Relaxed crystal structures

Tl5Ag4Te4 (I4/m), relaxed in r2SCAN:
{"group": "I4/m", "cell": {"a": 12.874, "c": 4.61}, "sites": [["Tl", "2a", 0, 0, 0], ["Tl", "8h", 0.3051, 0.3822, 0], ["Ag", "8h", 0.0914, 0.5681, 0], ["Te", "8h", 0.0662, 0.2764, 0]]}

K2AgAs (Cmcm), relaxed in r2SCANh:
{"group": "Cmcm", "cell": {"a": 9.981, "b": 7.898, "c": 6.043}, "sites": [["K", "8g", 0.1707, 0.3574, 0.25], ["Ag", "4a", 0, 0, 0], ["As", "4c", 0, 0.7419, 0.25]]}
